Relaxed structures from a DFT study of gaseous BaBr; name: barium monobromide

They can include metastable forms and fragments. An ion may have rearranged or come apart. Learned potentials proposed many of the starting structures.

The neutral form of BaBr (1 Ba and 1 Br atoms, doublet), relaxed in ωB97X-D3(BJ):
2
pbc="F F F"
Ba 1.143 -0.37 -0.694
Br -1.143 0.37 0.694

The cation of BaBr (1 Ba and 1 Br atoms, charge +1, singlet), relaxed in ωB97X-D3(BJ):
2
pbc="F F F"
Ba 1.097 -0.337 -0.695
Br -1.097 0.337 0.695

The anion of BaBr (1 Ba and 1 Br atoms, charge -1, singlet), relaxed in ωB97X-D3(BJ):
2
pbc="F F F"
Ba 1.184 -0.344 -0.72
Br -1.184 0.344 0.72
